Relaxed structures from a DFT study of S substituting for Si at the Σ5 (310)[001] symmetric tilt grain boundary in fluorite CoSi2

They can include metastable forms and reference structures, such as a clean host or a free molecule. Learned potentials proposed many of the starting structures, and made any amorphous part.

A slab (58 Co and 116 Si atoms, net moment 1.5 μB), relaxed in r2SCAN with the first 30 atoms held:
174
Lattice="10.6311 0 0 0 8.4046 0 0 0 37.41" pbc="T T F"
Co 8.067 4.074 16.045
Si 1.344 8.139 16.164
Si 9.346 8.125 16.172
Si 1.404 2.187 16.713
Si 9.239 2.201 16.705
Co 5.44 6.574 16.734
Si 6.723 2.365 16.77
Si 3.931 2.54 16.78
Co 0.066 6.302 16.896
Co 10.599 3.744 17.556
Si 6.369 4.648 17.812
Co 4.032 4.795 17.834
Si 8.862 5.316 17.937
Co 2.718 0.79 18.036
Si 1.79 5.16 17.973
Si 3.649 7.077 18.015
Si 7.239 7.159 17.986
Co 8.003 0.861 18.071
Si 0.05 6.97 18.975
Si 9.291 2.719 19.149
Si 6.713 2.516 19.182
Si 1.285 2.681 19.154
Si 3.923 2.696 19.159
Co 5.461 6.512 19.225
Co 7.825 4.416 19.842
Si 6.624 0.042 19.986
Si 4.031 0.055 19.976
Si 9.226 0.244 19.969
Si 1.411 0.268 19.961
Co 2.617 4.339 19.97
Si 10.623 1.451 6.503
Co 5.287 1.533 6.809
Si 9.37 5.75 6.824
Si 1.226 5.724 6.862
Si 3.936 5.681 6.882
Co 2.613 4.083 7.545
Co 7.977 4.099 7.561
Si 1.392 8.197 7.587
Si 9.219 8.179 7.566
Si 3.965 8.306 7.596
Si 6.634 8.349 7.654
Co 5.323 6.604 8.299
Si 1.301 2.383 8.418
Si 3.968 2.435 8.399
Si 6.642 2.421 8.401
Si 9.284 2.43 8.397
Co -0.001 6.637 8.54
Si 3.979 4.898 9.248
Si 6.645 4.932 9.205
Si 9.268 4.924 9.246
Co 2.662 0.712 9.265
Co 7.988 0.727 9.275
Si 1.341 4.91 9.271
Co 5.308 3.253 10.104
Co 10.616 3.251 10.077
Si 4.024 7.426 10.056
Si 6.633 7.428 10.064
Si 1.349 7.46 10.143
Si 9.289 7.467 10.154
Si 1.318 1.562 10.93
Si 3.994 1.557 10.922
Si 6.642 1.575 10.928
Si 9.314 1.562 10.945
Co 2.695 5.77 10.935
Co 7.941 5.765 10.936
Si 1.345 4.071 11.759
Si 3.99 4.078 11.795
Si 6.628 4.087 11.775
Si 9.277 4.07 11.752
Co 0.015 8.284 11.82
Co 5.321 8.269 11.762
Co 2.665 2.381 12.606
Co 7.961 2.402 12.62
Si 1.354 6.593 12.634
Si 9.294 6.599 12.62
Si 3.992 6.599 12.668
Si 6.652 6.604 12.656
Si 9.287 0.722 13.433
Co 10.615 4.896 13.412
Si 1.37 0.692 13.461
Si 4.014 0.725 13.472
Si 6.625 0.729 13.463
Co 5.31 4.905 13.507
Si 1.278 3.176 14.248
Si 9.322 3.198 14.279
Si 3.928 3.255 14.291
Si 6.683 3.259 14.304
Co 8.012 7.484 14.347
Co 2.679 7.458 14.373
Si 6.72 5.722 15.085
Si 9.321 5.747 15.105
Si 1.323 5.762 15.053
Co 10.624 1.396 15.156
Co 5.31 1.634 15.222
Si 3.959 5.67 15.24
Si 6.65 8.33 15.946
Co 2.46 4.046 15.96
Si 4.025 8.332 15.982
Co 5.303 1.789 20.724
Co 10.595 1.863 20.81
Si 1.345 6.007 20.828
Si 9.246 6.016 20.789
Si 3.966 5.979 20.885
Si 6.671 6.018 21.017
Si 9.229 3.546 21.619
Co 2.644 7.73 21.642
Si 1.313 3.534 21.657
Si 3.979 3.491 21.667
Si 6.602 3.497 21.657
Co 7.992 7.735 21.684
Si 1.293 0.996 22.506
Si 3.978 1.002 22.497
Si 6.618 0.991 22.505
Si 9.298 1.016 22.519
Co 10.578 5.212 22.456
Co 5.301 5.162 22.579
Co 2.635 2.68 23.322
Co 7.942 2.687 23.315
Si 1.297 6.884 23.329
Si 3.962 6.873 23.34
Si 6.645 6.878 23.394
Si 9.281 6.882 23.379
Co 5.298 0.149 24.184
Co 10.596 0.147 24.201
Si 3.962 4.326 24.217
Si 1.288 4.371 24.156
Si 6.653 4.356 24.241
Si 9.269 4.37 24.163
Si 3.983 1.848 25.001
Si 6.638 1.826 25.028
Si 9.254 1.838 25.032
Si 1.264 1.873 24.973
Co 2.623 6.037 25.017
Co 7.981 6.053 25.091
Si 3.944 7.731 25.841
Co 5.341 3.502 25.914
Co 10.578 3.557 25.86
Si 1.306 7.726 25.858
Si 6.593 7.699 25.896
Si 9.305 7.743 25.943
Co 2.592 1.04 26.628
Co 7.915 0.986 26.747
Si 1.298 5.227 26.707
Si 3.945 5.169 26.661
Si 6.667 5.173 26.759
Si 9.306 5.242 26.761
Si 3.981 2.621 27.505
Si 1.259 2.711 27.51
Si 9.251 2.682 27.498
Co 5.233 6.83 27.585
Si 6.584 2.684 27.701
Co 0.082 6.967 27.677
Si 3.825 0.107 28.302
Si 1.194 0.429 28.322
Co 2.666 4.302 28.31
Si 6.584 0.088 28.373
Si 9.173 0.189 28.537
Co 8.065 4.357 28.479
Si 3.734 6.102 29.122
Si 6.364 5.796 29.244
Si 9.321 6.132 29.172
Co 5.13 1.643 29.315
Co 10.445 1.992 29.265
Si 1.17 5.702 29.343
Co 2.263 7.643 29.808
Si 4.031 3.49 29.908
Si 1.527 3.283 30.014
Co 6.384 3.527 30.135
Co 7.728 7.458 30.093
Si 8.562 2.817 30.209
Co 10.165 4.374 30.364
Si 3.353 1.028 30.57
Si 6.838 1.093 30.657
Si 7.95 5.173 30.94

A slab (58 Co, 1 S and 115 Si atoms, net moment 0.1 μB), relaxed in r2SCAN with the first 30 atoms held:
174
Lattice="10.6311 0 0 0 8.4046 0 0 0 37.41" pbc="T T F"
Co 8.067 4.074 16.045
Si 1.344 8.139 16.164
Si 9.346 8.125 16.172
Si 1.404 2.187 16.713
Si 9.239 2.201 16.705
Co 5.44 6.574 16.734
Si 6.723 2.365 16.77
Si 3.931 2.54 16.78
Co 0.066 6.302 16.896
Co 10.599 3.744 17.556
Si 6.369 4.648 17.812
Co 4.032 4.795 17.834
Si 8.862 5.316 17.937
Co 2.718 0.79 18.036
Si 1.79 5.16 17.973
Si 3.649 7.077 18.015
Si 7.239 7.159 17.986
Co 8.003 0.861 18.071
Si 0.05 6.97 18.975
Si 9.291 2.719 19.149
Si 6.713 2.516 19.182
Si 1.285 2.681 19.154
Si 3.923 2.696 19.159
Co 5.461 6.512 19.225
Co 7.825 4.416 19.842
Si 6.624 0.042 19.986
Si 4.031 0.055 19.976
Si 9.226 0.244 19.969
Si 1.411 0.268 19.961
Co 2.617 4.339 19.97
Si 10.623 1.451 6.502
Co 5.287 1.533 6.808
Si 9.371 5.75 6.824
Si 1.227 5.724 6.863
Si 3.936 5.68 6.882
Co 2.613 4.083 7.545
Co 7.977 4.1 7.561
Si 1.392 8.197 7.587
Si 9.22 8.179 7.566
Si 3.965 8.306 7.596
Si 6.633 8.349 7.654
Co 5.323 6.604 8.299
Si 1.3 2.383 8.418
Si 3.968 2.435 8.399
Si 6.642 2.421 8.401
Si 9.284 2.43 8.398
Co -0.001 6.636 8.54
Si 3.978 4.898 9.248
Si 6.645 4.932 9.205
Si 9.268 4.924 9.246
Co 2.662 0.712 9.265
Co 7.988 0.727 9.275
Si 1.341 4.91 9.271
Co 5.308 3.253 10.104
Co 10.616 3.25 10.077
Si 4.024 7.426 10.056
Si 6.633 7.428 10.064
Si 1.349 7.46 10.143
Si 9.289 7.467 10.153
Si 1.318 1.562 10.93
Si 3.994 1.557 10.922
Si 6.642 1.575 10.928
Si 9.314 1.562 10.945
Co 2.695 5.77 10.935
Co 7.941 5.765 10.936
Si 1.345 4.071 11.759
Si 3.99 4.077 11.795
Si 6.628 4.087 11.775
Si 9.277 4.07 11.752
Co 0.015 8.284 11.82
Co 5.321 8.269 11.762
Co 2.665 2.381 12.606
Co 7.961 2.401 12.62
Si 1.354 6.592 12.634
Si 9.294 6.599 12.62
Si 3.992 6.599 12.668
Si 6.652 6.604 12.656
Si 9.287 0.722 13.433
Co 10.615 4.896 13.412
Si 1.37 0.692 13.461
Si 4.014 0.725 13.472
Si 6.625 0.729 13.463
Co 5.31 4.905 13.506
Si 1.278 3.175 14.248
Si 9.322 3.198 14.279
Si 3.928 3.255 14.291
Si 6.683 3.259 14.304
Co 8.012 7.484 14.347
Co 2.678 7.458 14.373
Si 6.72 5.722 15.085
Si 9.321 5.746 15.105
Si 1.323 5.762 15.053
Co 10.624 1.396 15.156
Co 5.31 1.634 15.223
Si 3.96 5.67 15.24
Si 6.65 8.329 15.946
Co 2.46 4.046 15.96
Si 4.025 8.331 15.982
Co 5.304 1.788 20.726
Co 10.596 1.866 20.807
Si 1.346 6.005 20.828
Si 9.249 6.012 20.794
Si 3.967 5.978 20.887
Si 6.668 6.015 21.017
Si 9.229 3.544 21.622
Co 2.647 7.729 21.643
Si 1.324 3.529 21.667
Si 3.976 3.489 21.67
Si 6.6 3.497 21.66
Co 7.989 7.736 21.68
Si 1.311 1.009 22.491
Si 3.985 0.997 22.504
Si 6.613 0.99 22.507
Si 9.291 1.022 22.509
Co 10.588 5.206 22.461
Co 5.293 5.159 22.576
Co 2.653 2.673 23.337
Co 7.933 2.685 23.321
Si 1.315 6.871 23.332
Si 3.965 6.875 23.351
Si 6.627 6.887 23.382
Si 9.284 6.88 23.366
Co 5.293 0.158 24.201
Co 10.622 0.16 24.156
Si 3.964 4.332 24.237
Si 6.625 4.338 24.24
Si 1.302 4.364 24.163
Si 9.272 4.363 24.161
Si 1.307 1.848 25.006
Si 6.616 1.848 25.039
Si 9.271 1.837 25.007
Si 3.981 1.851 25.042
Co 2.644 6.033 25.039
Co 7.946 6.033 25.047
Co 10.596 3.521 25.845
Si 1.346 7.751 25.807
Si 9.254 7.754 25.827
Si 3.977 7.718 25.897
Si 6.607 7.709 25.905
Co 5.307 3.531 25.959
Co 2.639 1.019 26.712
Co 7.939 1.006 26.716
Si 1.286 5.22 26.691
Si 9.298 5.211 26.693
Si 3.898 5.173 26.762
Si 6.691 5.176 26.764
Si 1.245 2.653 27.524
Si 9.31 2.66 27.55
Co 0.002 6.988 27.451
Si 3.94 2.68 27.592
Si 6.657 2.705 27.628
Co 5.28 6.815 27.609
Si 1.294 0.189 28.334
Si 6.633 0.118 28.386
Si 3.991 0.187 28.386
Si 9.263 0.212 28.432
Co 2.478 4.298 28.429
Co 8.107 4.376 28.486
Si 9.4 6.179 29.054
Co 5.318 1.829 29.241
Si 6.573 5.948 29.224
Si 3.859 6.021 29.229
Si 1.295 6.128 29.173
Co 10.629 1.864 29.304
Si 4.12 3.645 30.004
Co 2.614 7.79 29.98
Si 8.785 2.92 30.148
Co 10.535 4.394 30.073
Co 7.926 7.588 30.071
Co 6.547 3.628 30.267
Si 1.8 3.206 30.437
Si 7.006 1.216 30.608
S 1.454 1.021 30.817
Si 8.245 5.264 30.926
